Relaxed structures from a DFT study of these cases:
- an O vacancy with added NH near the interface of amorphous Al2O3 on amorphous InGaZn4O7
- an O vacancy near the interface of amorphous Al2O3 on amorphous InGaZn4O7

They can include metastable forms and reference structures, such as a clean host or a free molecule. Learned potentials proposed many of the starting structures, and made any amorphous part.

A periodic cell (Al52Ga11HIn11NO154Zn44, charge +3, net moment 1 μB), relaxed in r2SCAN:
274
Lattice="11 0 0 0 11 0 0 0 25.5228" pbc="T T T"
O 2.187 0.309 0.053
Al 3.624 1.346 0.057
Zn 3.573 4.361 0.061
Zn 0.554 1.324 0.167
O 5.515 3.878 0.177
Zn 2.358 6.881 0.244
O 8.572 7.767 0.21
Al 10.684 4.585 0.355
Zn 10.547 7.902 0.431
Zn 5.098 8.653 0.385
Ga 6.66 0.512 0.497
O 7.006 9.739 0.605
In 7.562 5.843 0.655
O 3.212 8.802 0.783
Zn 8.624 2.331 1.398
O 2.995 5.592 1.454
O 6.02 7.222 1.48
O 3.959 1.87 1.722
O 10.424 1.562 1.828
O 6.89 1.368 2.114
O 7.755 4.012 2.053
O 0.825 7.621 2.122
In 7.745 8.482 2.14
O 10.829 4.483 2.161
In 5.713 3.193 2.256
Zn 4.463 6.507 2.384
Zn 1.333 5.74 2.543
Zn 2.348 8.857 2.578
O 8.694 6.649 2.651
Zn 10.691 10.894 2.742
Ga 3.036 0.943 3.034
O 9.527 9.381 3.014
O 1.659 10.655 3.047
Zn 0.31 2.781 3.159
O 4.847 4.848 3.338
Zn 10.441 7.646 3.519
In 8.923 4.814 3.635
O 3.787 7.897 3.634
O 6.958 9.649 3.719
Zn 6.309 0.616 3.823
O 2.134 2.4 3.827
O 4.383 10.975 3.847
O 5.561 2.452 4.359
O 1.906 5.483 4.446
Zn 5.254 8.935 4.422
In 3.356 3.873 4.63
O 10.161 3.342 4.728
Ga 8.681 10.006 4.651
O 10.291 0.176 4.81
Zn 5.715 5.742 4.83
O 0.914 8.377 4.876
O 9.916 6.316 5.091
Zn 2.595 7.309 5.08
Zn 1.086 10.327 5.051
O 7.533 4.996 5.276
O 7.713 0.469 5.424
O 6.322 7.373 5.59
Zn 4.27 0.513 5.707
In 0.34 4.823 5.747
Zn 9.427 1.563 5.911
Ga 8.106 6.838 5.92
O 8.878 8.658 5.898
In 6.427 3.223 6.13
O 4.624 4.601 6.075
O 2.415 0.184 6.189
O 5.071 9.745 6.193
O 1.791 3.561 6.635
In 10.745 7.95 6.596
O 3.29 7.723 6.858
Zn 6.627 10.772 6.918
O 5.394 1.428 7.047
Zn 1.496 1.633 6.957
O 8.187 2.452 7.147
Zn 5.327 8.152 7.264
O 0.555 6.151 7.442
Zn 2.758 9.581 7.433
O 10.665 1.473 7.551
O 0.79 9.37 7.624
O 8.659 6.804 7.751
Zn 4.647 5.088 7.935
O 6.246 4.022 8.171
Zn 2.307 6.789 8.224
O 6.641 9.505 8.4
Ga 1.947 3.797 8.493
O 5.557 6.715 8.529
Zn 4.21 1.169 8.575
Zn 9.736 2.85 8.587
Zn 0.016 10.824 8.58
O 2.51 2.06 8.823
Zn 6.95 2.337 8.784
Zn 7.275 5.585 8.846
Zn 10.212 5.705 8.924
O 3.823 10.27 8.939
O 3.091 5.088 9.08
In 8.288 8.426 9.125
O 8.766 4.425 9.337
O 0.366 3.962 9.403
O 9.42 10.111 9.562
O 5.661 1.388 9.934
O 2.373 7.62 9.909
O 8.521 2.01 10.051
Zn 5.591 10.171 10.057
O 10.36 7.137 10.228
O 1.088 10.934 10.225
O 7.464 7.003 10.413
Zn 5.459 7.21 10.411
Ga 8.45 0.303 10.695
In 2.764 9.553 10.69
In 2.105 1.655 10.921
Ga 1.004 7.212 11.041
Ga 8.378 3.647 11.115
Zn 3.399 5.113 11.135
O 4.706 8.787 11.235
Zn 10.671 9.859 11.257
O 7.1 10.262 11.259
Ga 5.325 2.478 11.387
O 3.614 3.174 11.383
O 6.561 3.875 11.356
Zn 0.348 4.336 11.387
Zn 8.912 6.907 11.741
O 3.451 0.274 11.765
O 9.553 4.915 11.829
O 1.614 5.723 12.043
O 4.879 6.095 11.982
O 1.11 8.791 11.983
O 9.633 0.263 12.093
O 0.626 2.557 12.096
O 9.327 8.637 12.58
Zn 6.45 5.264 12.793
O 8.481 2.64 12.902
Ga 10.116 1.774 12.96
Zn 4.697 7.848 13.002
Zn 7.689 9.591 12.996
O 5.552 1.64 13.144
Al 4.035 0.509 13.381
H 3.887 5.191 13.575
O 7.986 6.214 13.61
Zn 10.94 8.69 13.652
Zn 9.649 5.252 13.789
O 2.927 7.576 13.839
Al 1.858 6.141 13.991
Ga 7.124 2.381 14.129
Zn 1.411 2.63 14.137
N 3.139 4.686 14.071
O 6.326 8.35 14.073
O 3.035 1.649 14.189
Zn 4.337 3.079 14.245
O 0.142 6.814 14.177
O 4.192 10.002 14.34
O 10.985 1.285 14.435
O 6.217 4.034 14.364
O 10.895 3.995 14.389
O 7.187 10.69 14.569
O 1.208 9.703 14.773
Al 2.805 8.945 14.931
Al 7.549 7.326 14.962
Al 5.771 9.795 15.248
Al 0.302 0.022 15.546
O 7.826 1.896 15.782
O 9.033 7.83 15.825
O 1.679 5.877 15.871
Al 8.098 0.176 15.991
O 4.307 5.697 15.972
Al 0.104 6.79 15.992
O 9.679 10.409 15.957
Al 10.921 3.942 16.137
Al 5.933 4.783 16.059
O 1.623 3.226 16.205
O 4.607 3.244 16.226
Al 2.989 4.438 16.228
O 6.731 6.412 16.192
O 5.341 0.181 16.549
O 10.095 5.497 16.604
O 3.129 8.371 16.562
O 6.366 8.916 16.677
O 0.902 0.563 17.024
O 7.434 4.199 16.966
O 0.324 8.23 17.034
Al 9.697 8.966 16.985
Al 4.889 1.778 17.192
O 9.942 2.988 17.196
Al 3.538 6.551 17.442
Al 1.656 1.994 17.524
Al 8.03 2.585 17.5
Al 8.603 5.365 17.588
O 7.733 10.984 17.733
Al 6.436 7.466 17.782
Al 1.891 8.665 17.842
O 3.307 1.528 17.954
O 3.061 4.797 17.952
Al 6.085 10.242 17.984
O 6.232 2.366 18.227
O 5.053 6.53 18.412
O 7.805 6.619 18.547
O 2.424 7.223 18.635
O 9.483 9.428 18.68
O 2.207 10.062 18.822
O 1.137 2.97 18.891
O 8.875 1.893 19
Al 10.255 3.094 19.084
O 9.179 4.57 19.125
O 5.952 8.811 19.064
Al 8.956 0.141 19.233
O 5.107 0.156 19.318
Al 3.34 0.34 19.27
Al 2.532 4.212 19.515
Al 5.781 3.119 19.742
O 3.971 3.129 20.101
O 6.476 4.718 20.067
O 1.136 5.305 20.073
Al 5.202 5.944 20.089
O 0.73 8.418 20.135
Al 10.001 8.507 20.079
Al 8.188 5.63 20.177
O 10.683 0.254 20.27
Al 2.015 6.974 20.345
Al 1.181 10.15 20.433
O 9.337 6.996 20.482
O 3.574 5.595 20.637
Al 5.038 8.656 20.582
O 7.771 10.834 20.556
O 2.455 0.422 20.799
Al 6.12 0.361 20.871
O 10.565 3.029 20.925
O 3.303 8.355 20.979
O 5.927 2.085 21.163
O 5.856 7.173 21.198
Al 0.572 4.375 21.431
Al 10.753 1.436 21.672
O 9.52 9.191 21.659
O 5.301 10.001 21.662
Al 4.273 2.643 21.853
O 8.369 5.555 22.047
O 2.192 3.779 22.056
O 1.828 6.646 22.149
Al 9.024 7.304 22.208
Al 8.414 10.5 22.234
O 0.961 10.063 22.369
O 9.241 1.145 22.526
Al 3.29 5.351 22.52
Al 2.36 0.324 22.589
Al 2.963 8.095 22.75
O 3.971 1.159 22.776
O 4.717 4.1 22.822
O 6.843 0.333 23.001
O 1.072 1.616 22.953
O 10.791 4.814 22.978
O 7.633 7.934 23.035
Al 5.969 7.235 23.1
O 4.202 6.855 23.173
O 10.426 7.501 23.304
O 7.553 3.393 23.413
Al 8.959 4.585 23.355
Al 10.618 9.321 23.388
Al 5.076 10.582 23.392
Al 7.904 1.674 23.549
O 3.261 9.862 23.509
Al 0.802 6.362 23.659
Al 1.645 3.266 23.78
O 8.966 9.96 23.908
Al 6.039 4.225 24.008
O 2.296 5.108 24.114
O 5.763 8.886 24.11
O 6.51 5.894 24.243
O 1.92 7.886 24.222
Al 7.71 8.898 24.569
O 3.014 2.726 24.77
Al 2.123 9.571 25.03
O 5.055 0.42 25.098
O 0.396 3.165 25.121
O 9.076 4.752 25.14
O 0.297 9.562 25.108
O 8.034 1.484 25.276
O 0.367 6.146 25.448

A periodic cell (Al52Ga11HIn11NO154Zn44, charge +3, net moment 1 μB), relaxed in r2SCAN:
274
Lattice="11 0 0 0 11 0 0 0 25.5228" pbc="T T T"
O 2.2 0.313 0.037
Al 3.638 1.35 0.049
Zn 3.582 4.37 0.057
Zn 0.566 1.322 0.17
O 5.529 3.888 0.174
O 8.578 7.761 0.205
Zn 2.341 6.905 0.283
Al 10.693 4.579 0.354
Zn 10.549 7.9 0.425
Zn 5.108 8.649 0.39
Ga 6.67 0.506 0.502
O 7.016 9.733 0.606
In 7.57 5.835 0.658
O 3.223 8.812 0.785
Zn 8.633 2.328 1.392
O 3.003 5.591 1.452
O 6.031 7.217 1.476
O 3.969 1.879 1.712
O 10.432 1.56 1.824
O 6.904 1.366 2.115
O 7.766 4.007 2.05
O 0.849 7.617 2.107
In 7.753 8.475 2.143
In 5.724 3.188 2.249
O 10.839 4.476 2.158
Zn 4.472 6.506 2.381
Zn 1.341 5.728 2.542
O 8.707 6.641 2.64
Zn 2.358 8.87 2.583
Zn 10.694 10.894 2.743
Ga 3.054 0.949 3.026
O 9.537 9.376 3.012
O 1.667 10.668 3.037
Zn 0.324 2.774 3.16
O 4.86 4.843 3.325
Zn 10.458 7.648 3.503
In 8.941 4.808 3.629
O 3.799 7.904 3.619
O 6.971 9.652 3.71
Zn 6.326 0.618 3.83
O 2.149 2.402 3.822
O 4.397 10.977 3.829
O 5.571 2.453 4.358
O 1.918 5.477 4.438
Zn 5.252 8.966 4.403
In 3.377 3.87 4.623
O 10.18 3.344 4.725
Ga 8.688 10.004 4.654
O 10.299 0.179 4.808
Zn 5.749 5.726 4.807
O 0.929 8.398 4.848
Zn 1.104 10.349 5.045
O 9.936 6.324 5.077
Zn 2.6 7.304 5.054
O 7.561 4.981 5.275
O 7.716 0.451 5.438
O 6.364 7.367 5.529
Zn 4.294 0.515 5.699
In 0.353 4.824 5.74
Zn 9.433 1.552 5.923
Ga 8.138 6.836 5.904
O 8.903 8.662 5.908
In 6.446 3.215 6.131
O 4.641 4.606 6.064
O 2.433 0.199 6.188
O 5.08 9.744 6.191
O 1.806 3.567 6.638
In 10.787 7.972 6.574
O 3.275 7.714 6.824
Zn 6.633 10.734 6.941
Zn 1.504 1.638 6.96
O 5.417 1.424 7.053
O 8.204 2.454 7.15
Zn 5.331 8.088 7.162
O 0.563 6.159 7.429
Zn 2.808 9.584 7.411
O 10.682 1.477 7.563
O 0.814 9.382 7.633
O 8.665 6.794 7.744
Zn 4.652 5.058 7.931
O 6.25 4.006 8.169
Zn 2.317 6.802 8.202
Ga 1.946 3.811 8.489
O 5.56 6.696 8.483
O 6.711 9.531 8.464
Zn 4.207 1.191 8.554
Zn 9.725 2.854 8.581
Zn 0.031 10.829 8.597
Zn 6.962 2.32 8.765
Zn 7.283 5.585 8.811
O 2.523 2.09 8.852
Zn 10.205 5.714 8.888
O 3.846 10.29 8.943
O 3.1 5.099 9.09
In 8.374 8.438 9.106
O 8.774 4.441 9.347
O 0.369 3.993 9.393
O 9.448 10.142 9.629
O 5.644 1.444 9.936
O 2.371 7.644 9.883
O 8.516 2.03 10.07
Zn 5.628 10.285 10.058
O 10.327 7.173 10.184
Zn 5.552 7.501 10.186
O 1.11 10.971 10.241
O 7.447 7.05 10.419
In 2.77 9.581 10.659
Ga 8.462 0.332 10.751
In 2.121 1.679 10.946
Ga 0.975 7.265 10.988
Ga 8.384 3.676 11.1
Zn 3.328 5.112 11.101
O 4.702 8.758 11.242
Zn 10.703 9.939 11.309
Ga 5.344 2.519 11.396
O 3.628 3.208 11.443
O 6.563 3.939 11.37
Zn 0.332 4.37 11.353
O 7.063 10.388 11.355
Zn 8.904 6.953 11.741
O 3.471 0.277 11.769
O 9.549 4.955 11.835
O 1.601 5.779 11.998
O 1.125 8.806 11.979
O 9.657 0.328 12.15
O 0.649 2.618 12.109
O 4.747 5.948 12.377
O 9.341 8.66 12.598
O 8.477 2.682 12.925
Zn 6.563 5.222 12.858
Ga 10.14 1.853 13.011
Zn 4.754 7.995 13.015
Zn 7.731 9.647 13.021
O 5.563 1.659 13.144
H 4.256 5.737 13.193
Al 4.057 0.525 13.382
O 8.007 6.238 13.642
Zn 10.952 8.697 13.65
Zn 9.673 5.271 13.786
O 2.974 7.565 13.833
Al 1.857 6.17 13.934
Ga 7.125 2.344 14.144
Zn 1.46 2.711 14.148
N 2.816 4.501 14.115
O 6.366 8.388 14.095
O 3.064 1.67 14.193
Zn 4.343 3.14 14.234
O 0.148 6.802 14.169
O 4.219 10 14.333
O 0.094 1.298 14.422
O 10.811 3.923 14.416
O 6.192 4.011 14.395
O 7.194 10.743 14.588
O 1.235 9.688 14.772
Al 2.828 8.934 14.935
Al 7.569 7.35 14.992
Al 5.798 9.822 15.274
Al 0.343 0.023 15.542
O 7.848 1.912 15.799
O 1.709 5.864 15.84
O 9.08 7.806 15.843
O 9.704 10.405 15.929
Al 8.136 0.195 16.004
O 4.296 5.655 15.973
Al 0.102 6.776 15.988
Al 5.93 4.791 16.087
O 4.582 3.219 16.234
Al 10.886 3.891 16.166
O 6.717 6.426 16.189
O 1.588 3.21 16.266
Al 2.992 4.388 16.277
O 5.341 0.169 16.572
O 10.121 5.472 16.624
O 3.161 8.361 16.561
O 6.44 8.932 16.683
O 0.908 0.524 17.044
O 7.436 4.208 16.986
O 0.358 8.216 17.027
Al 9.738 8.973 16.983
Al 4.878 1.767 17.208
O 9.914 2.958 17.237
Al 3.558 6.528 17.443
Al 8.019 2.581 17.532
Al 1.639 1.955 17.568
Al 8.624 5.356 17.611
O 7.76 0.012 17.742
Al 6.45 7.469 17.787
Al 1.921 8.661 17.844
O 3.304 1.517 17.979
O 3.064 4.784 17.981
Al 6.117 10.251 18.004
O 6.225 2.37 18.228
O 5.071 6.516 18.411
O 7.819 6.619 18.546
O 2.441 7.21 18.63
O 9.504 9.435 18.674
O 2.246 10.044 18.839
O 1.128 2.949 18.927
O 8.85 1.906 19.059
Al 10.245 3.087 19.122
O 9.191 4.576 19.148
O 5.947 8.807 19.057
Al 8.976 0.149 19.253
O 5.136 0.162 19.335
Al 3.367 0.327 19.29
Al 2.537 4.199 19.548
Al 5.791 3.113 19.754
O 3.985 3.119 20.115
O 6.487 4.714 20.072
O 1.139 5.304 20.078
Al 5.21 5.937 20.092
O 0.742 8.414 20.13
Al 10.013 8.51 20.079
Al 8.191 5.636 20.19
O 10.7 0.257 20.27
Al 2.024 6.97 20.344
Al 1.201 10.143 20.438
O 9.338 7.005 20.484
O 3.582 5.588 20.64
Al 5.044 8.65 20.583
O 7.784 10.809 20.561
O 2.469 0.418 20.808
Al 6.143 0.356 20.902
O 10.56 3.032 20.955
O 3.311 8.347 20.98
O 5.948 2.085 21.174
O 5.868 7.169 21.192
Al 0.573 4.382 21.441
Al 10.766 1.432 21.684
O 9.545 9.193 21.663
O 5.307 9.991 21.666
Al 4.294 2.636 21.864
O 2.195 3.78 22.049
O 8.38 5.561 22.053
O 1.837 6.646 22.15
Al 9.039 7.307 22.213
Al 8.428 10.487 22.24
O 0.974 10.061 22.371
O 9.252 1.133 22.528
Al 3.299 5.349 22.523
Al 2.372 0.32 22.597
O 3.987 1.151 22.781
O 4.728 4.099 22.823
Al 2.973 8.088 22.753
O 6.851 0.328 22.987
O 1.087 1.613 22.957
O 10.797 4.822 22.986
O 7.641 7.947 23.024
Al 5.982 7.234 23.098
O 4.216 6.85 23.169
O 10.438 7.501 23.31
O 7.564 3.391 23.409
Al 8.968 4.585 23.358
Al 10.632 9.32 23.392
Al 5.083 10.569 23.398
Al 7.912 1.671 23.544
O 3.272 9.855 23.509
Al 0.817 6.361 23.666
Al 1.658 3.266 23.78
O 8.978 9.956 23.914
Al 6.053 4.227 24.007
O 2.302 5.103 24.109
O 5.772 8.88 24.113
O 6.531 5.896 24.234
O 1.934 7.88 24.229
Al 7.718 8.894 24.572
O 3.034 2.731 24.759
Al 2.134 9.572 25.03
O 5.068 0.416 25.097
O 0.41 3.162 25.12
O 9.084 4.743 25.143
O 0.31 9.561 25.11
O 8.038 1.479 25.27
O 0.372 6.142 25.45

A periodic cell (Al52Ga11HIn11NO154Zn44, charge +4), relaxed in r2SCAN:
274
Lattice="11 0 0 0 11 0 0 0 25.5228" pbc="T T T"
O 2.189 0.293 0.077
Al 3.628 1.329 0.069
Zn 3.593 4.319 0.096
Zn 2.432 6.807 0.143
Zn 0.571 1.333 0.196
O 5.53 3.868 0.176
O 8.584 7.766 0.205
Al 10.69 4.586 0.358
Zn 5.111 8.648 0.388
Ga 6.664 0.506 0.496
Zn 10.562 7.892 0.45
O 7.01 9.732 0.596
In 7.572 5.844 0.659
O 3.216 8.764 0.766
Zn 8.629 2.323 1.393
O 3.012 5.596 1.452
O 6.026 7.218 1.48
O 3.969 1.872 1.727
O 10.433 1.569 1.837
O 6.899 1.361 2.11
O 7.768 4.011 2.051
O 0.806 7.641 2.136
In 7.755 8.486 2.136
O 10.842 4.494 2.16
In 5.733 3.192 2.26
Zn 4.471 6.514 2.395
Zn 1.335 5.771 2.525
O 8.691 6.65 2.64
Zn 2.348 8.855 2.557
Zn 10.708 10.905 2.759
O 9.531 9.395 3.015
Ga 3.047 0.96 3.05
O 1.682 10.659 3.054
Zn 0.312 2.798 3.168
O 4.844 4.845 3.345
Zn 10.441 7.666 3.54
In 8.926 4.827 3.635
O 3.796 7.918 3.631
O 6.957 9.66 3.699
Zn 6.34 0.628 3.841
O 2.14 2.417 3.832
O 4.405 0.016 3.877
O 5.642 2.467 4.349
O 1.909 5.524 4.441
Zn 5.273 8.943 4.423
In 3.33 3.906 4.649
Ga 8.686 10.031 4.643
O 10.166 3.372 4.732
O 10.306 0.197 4.809
Zn 5.722 5.748 4.831
O 0.92 8.405 4.893
O 9.913 6.349 5.088
Zn 2.603 7.35 5.083
Zn 1.097 10.354 5.06
O 7.539 5.027 5.281
O 7.724 0.485 5.405
O 6.315 7.387 5.594
Zn 4.283 0.516 5.741
In 0.34 4.861 5.74
Zn 9.433 1.587 5.922
Ga 8.11 6.868 5.925
O 8.873 8.687 5.894
In 6.462 3.24 6.142
O 4.644 4.593 6.073
O 2.425 0.202 6.207
O 5.128 9.772 6.191
O 1.8 3.587 6.613
In 10.738 7.989 6.603
O 3.311 7.785 6.86
Zn 6.675 10.807 6.927
Zn 1.494 1.656 6.957
O 5.408 1.453 7.054
O 8.192 2.471 7.173
Zn 5.349 8.202 7.277
O 0.568 6.191 7.429
Zn 2.73 9.614 7.477
O 10.678 1.496 7.566
O 0.768 9.414 7.643
O 8.673 6.851 7.756
Zn 4.664 5.109 7.926
O 6.262 4.059 8.193
Zn 2.313 6.832 8.205
O 6.678 9.537 8.42
Ga 1.945 3.832 8.47
O 5.574 6.744 8.515
Zn 4.213 1.21 8.578
Zn 9.716 2.885 8.573
Zn 0.003 10.864 8.622
O 2.515 2.104 8.832
Zn 6.964 2.357 8.795
Zn 7.278 5.632 8.856
Zn 10.21 5.744 8.901
O 3.84 10.309 8.946
O 3.091 5.133 9.042
In 8.355 8.481 9.158
O 0.358 4.01 9.363
O 8.76 4.486 9.354
O 9.448 10.174 9.657
O 5.656 1.425 9.943
O 2.382 7.698 9.877
O 8.53 2.059 10.068
Zn 5.641 10.231 10.07
O 10.349 7.184 10.205
O 1.108 10.977 10.253
O 7.478 7.059 10.412
Zn 5.486 7.28 10.391
In 2.794 9.605 10.707
Ga 8.497 0.385 10.796
In 2.103 1.713 10.93
Ga 1.002 7.28 10.996
Ga 8.373 3.686 11.121
Zn 3.424 5.204 11.06
O 4.739 8.845 11.242
Zn 0.366 4.401 11.33
O 7.122 10.347 11.313
Ga 5.323 2.515 11.396
O 3.62 3.242 11.392
O 6.554 3.91 11.364
Zn 10.721 9.988 11.378
Zn 8.919 6.929 11.743
O 3.435 0.329 11.804
O 9.572 4.94 11.83
O 4.894 6.146 11.923
O 1.637 5.787 11.964
O 1.128 8.823 11.999
O 0.67 2.66 12.111
O 9.696 0.399 12.184
O 9.356 8.665 12.596
Zn 6.405 5.291 12.8
O 8.445 2.658 12.886
Zn 4.717 7.842 12.993
Zn 7.697 9.593 13.01
O 5.553 1.657 13.15
Ga 10.163 1.962 13.081
H 3.017 4.114 13.078
Al 4.059 0.5 13.411
O 7.975 6.216 13.597
Zn 10.965 8.609 13.668
Zn 9.644 5.247 13.786
O 2.961 7.525 13.827
Al 1.913 6.087 13.945
N 2.715 4.331 14.037
Ga 7.118 2.393 14.123
O 6.337 8.341 14.079
Zn 1.511 2.681 14.171
O 0.145 6.694 14.156
O 0.24 1.211 14.336
O 3.119 1.613 14.329
Zn 4.394 3.101 14.304
O 4.207 9.964 14.334
O 10.584 3.715 14.389
O 6.185 4.05 14.373
O 7.185 10.681 14.576
O 1.226 9.605 14.81
Al 2.838 8.885 14.934
Al 7.554 7.317 14.959
Al 5.781 9.778 15.257
Al 0.364 10.978 15.527
O 7.821 1.896 15.765
O 9.056 7.801 15.809
O 1.725 5.907 15.854
O 9.707 10.403 15.91
Al 8.122 0.178 15.97
O 4.303 5.681 15.958
Al 0.124 6.725 15.991
Al 10.787 3.801 16.13
Al 5.903 4.782 16.087
O 1.516 3.225 16.242
Al 2.924 4.448 16.151
O 6.735 6.401 16.194
O 4.602 3.244 16.258
O 5.33 0.157 16.558
O 10.092 5.417 16.568
O 3.161 8.341 16.572
O 6.417 8.912 16.682
O 0.881 0.544 17.032
O 7.41 4.175 16.99
O 0.327 8.175 17.036
Al 9.72 8.955 16.959
Al 4.862 1.755 17.191
O 9.863 2.886 17.245
Al 3.549 6.523 17.413
Al 1.631 1.979 17.544
Al 7.976 2.532 17.532
Al 8.6 5.334 17.588
O 7.748 0.023 17.717
Al 6.441 7.457 17.782
Al 1.898 8.624 17.836
O 3.029 4.765 17.913
O 3.284 1.513 17.96
Al 6.102 10.24 17.985
O 6.202 2.34 18.233
O 5.06 6.499 18.404
O 7.812 6.604 18.533
O 2.439 7.185 18.63
O 9.481 9.427 18.654
O 2.201 10.039 18.801
O 1.105 2.952 18.908
O 8.812 1.899 19.089
Al 10.218 3.069 19.126
O 9.192 4.57 19.128
O 5.941 8.793 19.054
Al 8.953 0.136 19.245
O 5.108 0.137 19.32
Al 3.34 0.311 19.262
Al 2.519 4.198 19.492
Al 5.77 3.11 19.744
O 3.959 3.131 20.098
O 6.478 4.706 20.065
O 1.139 5.287 20.075
Al 5.202 5.932 20.091
O 0.725 8.399 20.113
Al 9.994 8.499 20.057
Al 8.187 5.617 20.177
O 10.68 0.248 20.26
Al 2.015 6.955 20.338
Al 1.175 10.132 20.422
O 9.318 6.995 20.468
O 7.755 10.797 20.549
O 3.573 5.59 20.637
Al 5.033 8.648 20.578
O 2.453 0.4 20.786
Al 6.115 0.352 20.884
O 10.562 3.021 20.951
O 3.293 8.35 20.965
O 5.913 2.078 21.162
O 5.848 7.166 21.198
Al 0.579 4.365 21.441
O 9.524 9.185 21.644
Al 10.751 1.419 21.679
O 5.287 9.99 21.663
Al 4.265 2.642 21.856
O 8.375 5.55 22.044
O 2.196 3.776 22.082
O 1.825 6.634 22.146
Al 9.018 7.302 22.196
Al 8.408 10.483 22.226
O 0.964 10.043 22.351
O 9.234 1.127 22.515
Al 3.294 5.349 22.523
Al 2.361 0.31 22.578
Al 2.949 8.103 22.733
O 3.965 1.153 22.77
O 4.72 4.1 22.821
O 6.837 0.326 22.987
O 1.076 1.599 22.953
O 10.796 4.813 22.982
O 7.632 7.938 23.025
Al 5.968 7.239 23.101
O 4.193 6.867 23.169
O 10.419 7.493 23.29
O 7.557 3.388 23.409
Al 8.962 4.58 23.355
Al 10.618 9.309 23.374
Al 5.073 10.572 23.395
Al 7.902 1.666 23.541
O 3.254 9.859 23.508
Al 0.781 6.356 23.648
Al 1.649 3.247 23.791
O 8.971 9.951 23.899
Al 6.046 4.223 24.006
O 2.32 5.118 24.131
O 5.762 8.881 24.107
O 6.508 5.897 24.239
O 1.908 7.886 24.208
Al 7.717 8.891 24.569
O 3.017 2.709 24.777
Al 2.128 9.562 25.035
O 5.056 0.409 25.098
O 0.403 3.164 25.123
O 9.083 4.753 25.138
O 0.303 9.541 25.091
O 8.038 1.474 25.268
O 0.383 6.144 25.445
